Relaxed structures: P63/mmc AuSn(10-11) on P63/mmc Er(0001)

3 cells of AuSn(10-11) on 8 of Er(0001), with [11-2-3] along [11-20]; the film is strained by +2.3% and −1.5% in the plane and −0.3% along its normal. The learned potential PET-MAD placed the film on the substrate, for up to three pairs of terminations. DFT then relaxed up to 6 Å on each side of the interface, with the rest of the substrate held and the rest of the film rigid, and the same atoms of each slab alone.

The interface (24 Au, 40 Er and 24 Sn atoms), relaxed in r2SCAN+rVV10:
88
Lattice="-7.1369 0 0 3.5685 -12.3616 0 0 0 38.4" pbc="T T F"
Er -1.784 -11.345 7.185
Er 1.785 -11.345 7.185
Er -3.568 -8.254 7.185
Er 0 -8.254 7.185
Er -5.352 -5.164 7.185
Er -1.784 -5.164 7.185
Er -3.568 -2.074 7.185
Er 0.001 -2.074 7.185
Er -3.568 -10.304 9.958
Er 0 -10.304 9.958
Er -1.784 -7.214 9.958
Er 1.785 -7.214 9.958
Er -3.568 -4.123 9.958
Er 0 -4.123 9.958
Er -5.352 -1.033 9.958
Er -1.784 -1.033 9.958
Er -1.784 -11.331 12.846
Er 1.784 -11.331 12.846
Er -3.569 -8.241 12.846
Er 0 -8.241 12.846
Er -5.353 -5.151 12.846
Er -1.784 -5.151 12.846
Er -3.569 -2.06 12.846
Er 0 -2.06 12.846
Er -3.664 -10.297 15.513
Er 0.08 -10.255 15.539
Er -1.918 -7.389 15.519
Er 0.134 -4.08 15.462
Er -5.395 -1.018 15.607
Er -1.875 -1.045 15.655
Er -3.438 -4.124 15.85
Er 1.626 -7.118 15.923
Er -1.748 -11.063 18.048
Er -1.147 -5.627 18.039
Er 1.985 -11.478 18.435
Er -0.217 -2.346 18.421
Er -3.655 -8.333 18.535
Er -4.846 -5.168 18.964
Er -3.904 -1.596 18.951
Er 0.181 -8.292 19.49
Au -2.391 -3.801 19.784
Au -6.494 -0.241 20.082
Au -0.199 -11.057 20.376
Au -2.263 -6.789 20.439
Au -5.642 -3.027 20.918
Sn 2.504 -10.055 21.17
Sn 0.033 -5.405 21.204
Au -4.88 -7.26 21.296
Sn -1.575 -1.466 21.332
Sn -1.878 -9.244 21.84
Sn -3.644 -4.784 22.097
Sn -4.506 -0.733 22.125
Au 0.153 -7.632 23.059
Au -0.871 -3.597 23.096
Au 1.59 -11.738 23.152
Sn -3.152 -10.999 24.306
Sn -4.497 -6.968 24.296
Sn -5.624 -2.801 24.332
Au -2.011 -8.329 24.655
Au -3.165 -4.199 24.739
Au -4.29 -0.079 24.77
Sn 0.489 -9.836 24.922
Sn -1.873 -1.663 24.917
Sn -0.758 -5.767 24.961
Au -4.175 -9.165 26.212
Au -5.365 -5.044 26.212
Au -6.555 -0.924 26.212
Sn -1.755 -8.348 27.567
Sn -2.945 -4.227 27.567
Sn -4.134 -0.107 27.567
Au 0.665 -9.856 27.791
Au -0.525 -5.736 27.791
Au -1.714 -1.615 27.791
Sn 3.062 -11.379 27.993
Sn 1.873 -7.259 27.993
Sn 0.683 -3.138 27.993
Au -1.698 -10.574 29.357
Au -2.888 -6.454 29.357
Au -4.077 -2.333 29.357
Sn 0.686 -9.749 30.672
Sn -0.504 -5.628 30.672
Sn -1.693 -1.508 30.672
Au 2.875 -11.34 30.78
Au 1.685 -7.219 30.78
Au 0.496 -3.099 30.78
Sn -3.036 -8.74 31.074
Sn -4.225 -4.619 31.074
Sn -5.415 -0.499 31.074

The strained slab of P63/mmc AuSn(10-11) alone (24 Au and 24 Sn atoms), relaxed in r2SCAN+rVV10:
48
Lattice="-7.1369 0 0 3.5685 -12.3616 0 0 0 24" pbc="T T F"
Au -0.836 -10.415 6.762
Au -2.025 -6.295 6.763
Au -3.214 -2.175 6.764
Sn 1.568 -9.533 7.275
Sn 0.379 -5.412 7.275
Sn -0.811 -1.291 7.275
Au -3.377 -11.114 7.74
Au -4.566 -6.994 7.74
Au -5.756 -2.873 7.74
Sn -2.241 -8.586 8.147
Sn -3.43 -4.466 8.147
Sn -4.62 -0.345 8.147
Au 1.539 -11.931 9.285
Au 0.349 -7.811 9.285
Au -0.84 -3.69 9.285
Sn -3.17 -11.088 10.615
Sn -4.36 -6.968 10.615
Sn -5.549 -2.848 10.615
Au -1.923 -8.485 10.945
Au -3.112 -4.364 10.945
Au -4.301 -0.244 10.945
Sn 0.501 -10.002 11.087
Sn -0.688 -5.882 11.086
Sn -1.877 -1.761 11.086
Au -4.245 -9.201 12.429
Au -5.435 -5.081 12.429
Au -6.624 -0.96 12.429
Sn -1.825 -8.384 13.784
Sn -3.015 -4.264 13.784
Sn -4.204 -0.143 13.784
Au 0.595 -9.893 14.008
Au -0.595 -5.772 14.008
Au -1.784 -1.652 14.008
Sn 2.992 -11.415 14.21
Sn 1.803 -7.295 14.21
Sn 0.614 -3.174 14.21
Au -1.768 -10.611 15.574
Au -2.957 -6.49 15.574
Au -4.147 -2.369 15.574
Sn 0.616 -9.785 16.889
Sn -0.574 -5.665 16.889
Sn -1.763 -1.544 16.889
Au 2.805 -11.376 16.997
Au 1.616 -7.256 16.997
Au 0.426 -3.135 16.997
Sn -3.105 -8.776 17.292
Sn -4.295 -4.656 17.292
Sn -5.484 -0.535 17.292

The interface (24 Au, 40 Er and 24 Sn atoms), relaxed in r2SCAN+rVV10:
88
Lattice="-7.1369 0 0 3.5685 -12.3616 0 0 0 38.4" pbc="T T F"
Er -1.784 -11.345 7.059
Er 1.785 -11.345 7.059
Er -3.568 -8.254 7.059
Er 0 -8.254 7.059
Er -5.352 -5.164 7.059
Er -1.784 -5.164 7.059
Er -3.568 -2.074 7.059
Er 0.001 -2.074 7.059
Er -3.568 -10.304 9.832
Er 0 -10.304 9.832
Er -1.784 -7.214 9.832
Er 1.785 -7.214 9.832
Er -3.568 -4.123 9.832
Er 0 -4.123 9.832
Er -5.352 -1.033 9.832
Er -1.784 -1.033 9.832
Er -1.784 -11.331 12.72
Er 1.784 -11.331 12.72
Er -3.569 -8.241 12.72
Er 0 -8.241 12.72
Er -5.353 -5.151 12.72
Er -1.784 -5.151 12.72
Er -3.569 -2.06 12.72
Er 0 -2.06 12.72
Er 0.035 -10.329 15.416
Er 1.756 -7.217 15.445
Er -3.586 -10.347 15.488
Er -1.776 -7.289 15.471
Er -3.565 -4.224 15.509
Er -0.073 -4.135 15.521
Er -5.345 -1.147 15.458
Er -1.802 -1.022 15.527
Er -1.69 -11.36 18.04
Er 0.095 -8.302 18.248
Er -3.612 -8.196 18.178
Er -5.449 -5.03 18.257
Er -3.482 -2.226 18.305
Er 0.009 -1.901 18.342
Er 1.807 -11.262 18.446
Er -1.782 -5.36 18.486
Au -0.422 -10.454 20.505
Au 0.778 -6.456 20.583
Au -5.167 -2.258 20.601
Sn -3.072 -12.013 20.672
Sn -1.808 -7.872 20.652
Sn -0.467 -3.79 20.698
Sn 1.998 -8.978 20.871
Sn -3.926 -4.851 20.908
Sn -2.807 -0.639 20.922
Au -2.646 -9.87 22.401
Au -1.5 -5.729 22.382
Au -0.263 -1.628 22.442
Sn -0.239 -10.614 23.549
Sn 0.919 -6.485 23.557
Sn -4.975 -2.373 23.581
Au 2.087 -9.095 23.678
Au -3.863 -4.978 23.717
Au -2.65 -0.847 23.706
Sn 3.31 -11.712 24.147
Sn -2.647 -7.596 24.13
Sn -1.46 -3.475 24.145
Au -0.097 -8.37 25.373
Au 1.092 -4.249 25.373
Au -4.855 -0.128 25.373
Sn 2.341 -9.182 26.682
Sn -3.606 -5.061 26.682
Sn -2.417 -0.941 26.682
Au -3.568 -11.793 26.922
Au -2.379 -7.673 26.922
Au -1.189 -3.552 26.922
Sn -1.165 -10.277 27.163
Sn 0.024 -6.157 27.163
Sn -5.923 -2.036 27.163
Au 1.244 -11.085 28.465
Au -4.704 -6.965 28.465
Au -3.514 -2.844 28.465
Sn -3.332 -11.901 29.693
Sn -2.143 -7.781 29.693
Sn -0.953 -3.66 29.693
Au -1.011 -10.356 30.065
Au 0.179 -6.236 30.065
Au -5.769 -2.115 30.065
Sn 1.234 -8.793 30.38
Sn -4.714 -4.672 30.38
Sn -3.524 -0.552 30.38
Au -3.518 -9.608 31.13
Au -2.329 -5.488 31.13
Au -1.139 -1.367 31.13

The strained slab of P63/mmc AuSn(10-11) alone (24 Au and 24 Sn atoms), relaxed in r2SCAN+rVV10:
48
Lattice="-7.1369 0 0 3.5685 -12.3616 0 0 0 24" pbc="T T F"
Sn -2.481 -12.059 6.682
Sn -1.294 -7.942 6.683
Sn -0.109 -3.824 6.68
Au -0.002 -10.45 7.012
Au 1.187 -6.33 7.013
Au -4.765 -2.211 7.014
Sn 2.208 -8.862 7.114
Sn -3.74 -4.741 7.111
Sn -2.555 -0.623 7.113
Au -2.578 -9.823 8.397
Au -1.389 -5.703 8.396
Au -0.2 -1.582 8.389
Sn -0.211 -10.651 9.783
Sn 0.978 -6.53 9.784
Sn -4.971 -2.409 9.784
Au 2.175 -9.126 9.958
Au -3.773 -5.004 9.956
Au -2.583 -0.886 9.958
Sn -3.736 -11.714 10.182
Sn -2.547 -7.591 10.184
Sn -1.357 -3.47 10.181
Au -0.114 -8.42 11.551
Au 1.075 -4.299 11.551
Au -4.872 -0.179 11.551
Sn 2.324 -9.232 12.86
Sn -3.623 -5.112 12.86
Sn -2.434 -0.991 12.86
Au -3.585 -11.844 13.1
Au -2.396 -7.723 13.1
Au -1.206 -3.603 13.1
Sn -1.182 -10.328 13.341
Sn 0.007 -6.207 13.341
Sn -5.94 -2.087 13.341
Au 1.227 -11.136 14.642
Au -4.721 -7.015 14.642
Au -3.531 -2.895 14.642
Sn -3.349 -11.951 15.87
Sn -2.159 -7.831 15.87
Sn -0.97 -3.71 15.87
Au -1.027 -10.406 16.242
Au 0.162 -6.286 16.242
Au -5.785 -2.165 16.242
Sn 1.217 -8.843 16.558
Sn -4.731 -4.723 16.558
Sn -3.541 -0.602 16.558
Au -3.535 -9.659 17.308
Au -2.346 -5.538 17.308
Au -1.156 -1.418 17.308
